Relaxed surfaces of Pd2W4C3 (P63/mmc)

Miller indices refer to the conventional cell with roughly a = 2.9 Å, c = 30.2 Å. A slab's termination, or an adsorbate's site, needn't be the most stable one. Unless it was free, the lattice is the bulk crystal's, which may come from another functional.

A (0001) slab (6 C, 4 Pd and 8 W atoms), relaxed in r2SCAN:
18
Lattice="2.8868 0 0 -1.4434 2.5001 0 0 0 42.5879" pbc="T T F"
Pd 0 1.667 7.403
W 0 0 9.502
C 0 1.667 10.889
W 0 0 12.323
C 0 1.667 13.742
W 0 0 15.167
C 0 1.667 16.595
W 0 0 17.989
Pd 0 1.667 20.125
Pd 1.443 0.833 22.463
W 0 0 24.599
C 1.443 0.833 25.993
W 0 0 27.421
C 1.443 0.833 28.846
W 0 0 30.265
C 1.443 0.833 31.699
W 0 0 33.086
Pd 1.443 0.833 35.185
